Relaxed structures from a DFT study of CH4 adsorbed on Si-terminated TiSi(210) (axes b < c < a)

They can include metastable forms and reference structures, such as a clean host or a free molecule. Learned potentials proposed many of the starting structures, and made any amorphous part.

A slab (CH4Si32Ti32), relaxed in rev-vdW-DF2 with the first 36 atoms held:
69
Lattice="10.9641 0 0 -4.5495 8.8918 0 0 0 25" pbc="T T F"
Si -0.157 1.901 6
Si 4.657 3.206 6
Si -2.432 6.347 6
Si 2.382 7.652 6
Ti 2.087 3.151 6.142
Ti 6.984 4.295 6.142
Ti -0.188 7.597 6.142
Ti 4.709 8.741 6.142
Ti 1.447 0.019 6.636
Ti 6.344 1.162 6.636
Ti -0.828 4.465 6.636
Ti 4.069 5.608 6.636
Si 3.774 1.107 6.778
Si 8.588 2.413 6.778
Si 1.499 5.553 6.778
Si 6.313 6.859 6.778
Si 8.401 0.67 8.426
Si 2.251 1.975 8.426
Si 6.126 5.116 8.426
Si -0.024 6.421 8.426
Ti -0.319 1.92 8.568
Ti 4.578 3.064 8.568
Ti -2.594 6.366 8.568
Ti 2.303 7.51 8.568
Ti 7.73 3.234 9.062
Ti 1.663 4.377 9.062
Ti 5.455 7.68 9.062
Ti -0.612 8.823 9.062
Si 6.182 1.181 9.204
Si -0.907 4.322 9.204
Si 3.907 5.627 9.204
Si -3.182 8.768 9.204
Si -0.155 0.744 10.852
Si 3.72 3.885 10.852
Si -2.43 5.19 10.852
Si 1.445 8.331 10.852
Ti 8.228 0.7 11.035
Ti 2.173 1.821 11.037
Ti 5.956 5.142 11.044
Ti -0.102 6.268 11.038
Ti 5.321 1.999 11.506
Ti -0.748 3.141 11.506
Ti 3.042 6.447 11.51
Ti -3.026 7.587 11.509
Si 1.52 4.346 11.623
Si 5.344 7.586 11.627
Si -0.756 8.789 11.623
Si 7.623 3.132 11.653
Ti -0.213 0.634 13.35
Ti 1.307 8.361 13.349
Ti 3.588 3.922 13.352
Ti -2.491 5.082 13.353
Si 1.31 2.728 13.52
Si 6.173 3.921 13.528
Si -0.971 7.171 13.528
Si 3.896 8.371 13.498
Ti 2.93 0.824 13.763
Ti 0.667 5.277 13.764
Ti 5.59 6.354 13.77
Ti 7.867 1.91 13.858
Si 5.21 1.838 14.163
Si -0.923 3.201 14.169
Si 2.962 6.29 14.188
Si -3.214 7.631 14.189
H 8.08 0.908 15.994
H 7.595 2.684 16.164
C 7.837 1.74 16.686
H 6.965 1.439 17.276
H 8.714 1.915 17.319

A slab (CH4Si32Ti32), relaxed in rev-vdW-DF2 with the first 36 atoms held:
69
Lattice="10.9641 0 0 -4.5495 8.8918 0 0 0 25" pbc="T T F"
Si -0.157 1.901 6
Si 4.657 3.206 6
Si -2.432 6.347 6
Si 2.382 7.652 6
Ti 2.087 3.151 6.142
Ti 6.984 4.295 6.142
Ti -0.188 7.597 6.142
Ti 4.709 8.741 6.142
Ti 1.447 0.019 6.636
Ti 6.344 1.162 6.636
Ti -0.828 4.465 6.636
Ti 4.069 5.608 6.636
Si 3.774 1.107 6.778
Si 8.588 2.413 6.778
Si 1.499 5.553 6.778
Si 6.313 6.859 6.778
Si 8.401 0.67 8.426
Si 2.251 1.975 8.426
Si 6.126 5.116 8.426
Si -0.024 6.421 8.426
Ti -0.319 1.92 8.568
Ti 4.578 3.064 8.568
Ti -2.594 6.366 8.568
Ti 2.303 7.51 8.568
Ti 7.73 3.234 9.062
Ti 1.663 4.377 9.062
Ti 5.455 7.68 9.062
Ti -0.612 8.823 9.062
Si 6.182 1.181 9.204
Si -0.907 4.322 9.204
Si 3.907 5.627 9.204
Si -3.182 8.768 9.204
Si -0.155 0.744 10.852
Si 3.72 3.885 10.852
Si -2.43 5.19 10.852
Si 1.445 8.331 10.852
Ti 8.228 0.7 11.035
Ti 2.173 1.821 11.037
Ti 5.956 5.142 11.044
Ti -0.101 6.268 11.038
Ti 5.321 1.999 11.506
Ti -0.748 3.141 11.505
Ti 3.042 6.447 11.509
Ti -3.026 7.587 11.509
Si 1.52 4.346 11.623
Si 5.344 7.586 11.627
Si -0.756 8.789 11.623
Si 7.623 3.132 11.653
Ti -0.212 0.634 13.35
Ti 1.308 8.362 13.349
Ti 3.588 3.922 13.352
Ti -2.49 5.082 13.353
Si 1.31 2.728 13.52
Si 6.174 3.921 13.527
Si -0.97 7.171 13.527
Si 3.896 8.372 13.498
Ti 2.93 0.824 13.762
Ti 0.667 5.277 13.765
Ti 5.59 6.354 13.77
Ti 7.867 1.911 13.858
Si 5.21 1.838 14.164
Si -0.922 3.201 14.169
Si 2.962 6.291 14.188
Si -3.214 7.63 14.189
H 8.065 0.909 15.985
H 7.611 2.693 16.161
C 7.836 1.743 16.679
H 6.958 1.455 17.267
H 8.715 1.901 17.314

A slab (CH4Si32Ti32), relaxed in rev-vdW-DF2 with the first 36 atoms held:
69
Lattice="10.9641 0 0 -4.5495 8.8918 0 0 0 25" pbc="T T F"
Si -0.157 1.901 6
Si 4.657 3.206 6
Si -2.432 6.347 6
Si 2.382 7.652 6
Ti 2.087 3.151 6.142
Ti 6.984 4.295 6.142
Ti -0.188 7.597 6.142
Ti 4.709 8.741 6.142
Ti 1.447 0.019 6.636
Ti 6.344 1.162 6.636
Ti -0.828 4.465 6.636
Ti 4.069 5.608 6.636
Si 3.774 1.107 6.778
Si 8.588 2.413 6.778
Si 1.499 5.553 6.778
Si 6.313 6.859 6.778
Si 8.401 0.67 8.426
Si 2.251 1.975 8.426
Si 6.126 5.116 8.426
Si -0.024 6.421 8.426
Ti -0.319 1.92 8.568
Ti 4.578 3.064 8.568
Ti -2.594 6.366 8.568
Ti 2.303 7.51 8.568
Ti 7.73 3.234 9.062
Ti 1.663 4.377 9.062
Ti 5.455 7.68 9.062
Ti -0.612 8.823 9.062
Si 6.182 1.181 9.204
Si -0.907 4.322 9.204
Si 3.907 5.627 9.204
Si -3.182 8.768 9.204
Si -0.155 0.744 10.852
Si 3.72 3.885 10.852
Si -2.43 5.19 10.852
Si 1.445 8.331 10.852
Ti 8.228 0.7 11.035
Ti 2.173 1.821 11.037
Ti 5.956 5.142 11.044
Ti -0.101 6.268 11.038
Ti 5.321 1.999 11.506
Ti -0.748 3.141 11.506
Ti 3.042 6.447 11.509
Ti -3.026 7.587 11.509
Si 1.52 4.346 11.623
Si 5.344 7.586 11.627
Si -0.756 8.789 11.623
Si 7.623 3.132 11.653
Ti -0.212 0.634 13.35
Ti 1.308 8.361 13.349
Ti 3.588 3.922 13.352
Ti -2.49 5.082 13.353
Si 1.311 2.728 13.52
Si 6.174 3.921 13.528
Si -0.971 7.171 13.527
Si 3.896 8.371 13.498
Ti 2.93 0.824 13.763
Ti 0.667 5.277 13.765
Ti 5.59 6.354 13.769
Ti 7.868 1.91 13.858
Si 5.21 1.838 14.164
Si -0.922 3.201 14.169
Si 2.962 6.29 14.188
Si -3.214 7.63 14.189
H 8.076 0.905 15.991
H 7.609 2.685 16.16
C 7.841 1.739 16.682
H 6.964 1.447 17.27
H 8.718 1.906 17.317

A slab (CH4Si32Ti32), relaxed in rev-vdW-DF2 with the first 36 atoms held:
69
Lattice="10.9641 0 0 -4.5495 8.8918 0 0 0 25" pbc="T T F"
Si -0.157 1.901 6
Si 4.657 3.206 6
Si -2.432 6.347 6
Si 2.382 7.652 6
Ti 2.087 3.151 6.142
Ti 6.984 4.295 6.142
Ti -0.188 7.597 6.142
Ti 4.709 8.741 6.142
Ti 1.447 0.019 6.636
Ti 6.344 1.162 6.636
Ti -0.828 4.465 6.636
Ti 4.069 5.608 6.636
Si 3.774 1.107 6.778
Si 8.588 2.413 6.778
Si 1.499 5.553 6.778
Si 6.313 6.859 6.778
Si 8.401 0.67 8.426
Si 2.251 1.975 8.426
Si 6.126 5.116 8.426
Si -0.024 6.421 8.426
Ti -0.319 1.92 8.568
Ti 4.578 3.064 8.568
Ti -2.594 6.366 8.568
Ti 2.303 7.51 8.568
Ti 7.73 3.234 9.062
Ti 1.663 4.377 9.062
Ti 5.455 7.68 9.062
Ti -0.612 8.823 9.062
Si 6.182 1.181 9.204
Si -0.907 4.322 9.204
Si 3.907 5.627 9.204
Si -3.182 8.768 9.204
Si -0.155 0.744 10.852
Si 3.72 3.885 10.852
Si -2.43 5.19 10.852
Si 1.445 8.331 10.852
Ti 8.229 0.696 11.035
Ti 2.173 1.822 11.046
Ti 5.956 5.142 11.037
Ti -0.1 6.263 11.036
Ti 5.316 1.997 11.511
Ti -0.746 3.143 11.505
Ti 3.044 6.446 11.507
Ti -3.022 7.585 11.508
Si 7.619 3.136 11.625
Si 5.347 7.583 11.624
Si -0.753 8.787 11.626
Si 1.518 4.35 11.652
Ti -2.489 5.065 13.349
Ti 1.32 8.355 13.35
Ti -0.206 0.62 13.351
Ti 3.595 3.905 13.354
Si 1.309 2.715 13.528
Si 6.178 3.911 13.527
Si -0.963 7.156 13.5
Si 3.91 8.36 13.519
Ti 2.942 0.818 13.77
Ti 7.862 1.895 13.762
Ti 5.601 6.347 13.764
Ti 0.671 5.264 13.859
Si 5.238 1.827 14.19
Si -0.947 3.155 14.162
Si 2.987 6.277 14.17
Si -3.2 7.618 14.187
H -0.032 6.008 15.979
H 1.155 4.602 16.167
C 0.511 5.34 16.679
H -0.236 4.797 17.267
H 1.147 5.968 17.312

A slab (CH4Si32Ti32), relaxed in rev-vdW-DF2 with the first 36 atoms held:
69
Lattice="10.9641 0 0 -4.5495 8.8918 0 0 0 25" pbc="T T F"
Si -0.157 1.901 6
Si 4.657 3.206 6
Si -2.432 6.347 6
Si 2.382 7.652 6
Ti 2.087 3.151 6.142
Ti 6.984 4.295 6.142
Ti -0.188 7.597 6.142
Ti 4.709 8.741 6.142
Ti 1.447 0.019 6.636
Ti 6.344 1.162 6.636
Ti -0.828 4.465 6.636
Ti 4.069 5.608 6.636
Si 3.774 1.107 6.778
Si 8.588 2.413 6.778
Si 1.499 5.553 6.778
Si 6.313 6.859 6.778
Si 8.401 0.67 8.426
Si 2.251 1.975 8.426
Si 6.126 5.116 8.426
Si -0.024 6.421 8.426
Ti -0.319 1.92 8.568
Ti 4.578 3.064 8.568
Ti -2.594 6.366 8.568
Ti 2.303 7.51 8.568
Ti 7.73 3.234 9.062
Ti 1.663 4.377 9.062
Ti 5.455 7.68 9.062
Ti -0.612 8.823 9.062
Si 6.182 1.181 9.204
Si -0.907 4.322 9.204
Si 3.907 5.627 9.204
Si -3.182 8.768 9.204
Si -0.155 0.744 10.852
Si 3.72 3.885 10.852
Si -2.43 5.19 10.852
Si 1.445 8.331 10.852
Ti 8.229 0.696 11.036
Ti 2.173 1.822 11.046
Ti 5.956 5.142 11.037
Ti -0.1 6.264 11.035
Ti 5.317 1.997 11.511
Ti -0.746 3.143 11.505
Ti 3.044 6.446 11.507
Ti -3.022 7.585 11.508
Si 7.619 3.136 11.625
Si 5.347 7.583 11.624
Si -0.753 8.788 11.625
Si 1.518 4.35 11.652
Ti -2.49 5.066 13.349
Ti 1.32 8.355 13.35
Ti -0.206 0.62 13.351
Ti 3.595 3.905 13.354
Si 1.309 2.716 13.529
Si 6.178 3.911 13.527
Si -0.964 7.157 13.498
Si 3.91 8.36 13.519
Ti 2.942 0.818 13.769
Ti 7.862 1.895 13.763
Ti 5.6 6.347 13.764
Ti 0.67 5.264 13.859
Si 5.238 1.827 14.19
Si -0.947 3.155 14.162
Si 2.986 6.277 14.17
Si -3.201 7.619 14.187
H -0.03 6.026 15.977
H 1.142 4.608 16.166
C 0.504 5.351 16.676
H -0.25 4.814 17.262
H 1.145 5.972 17.312
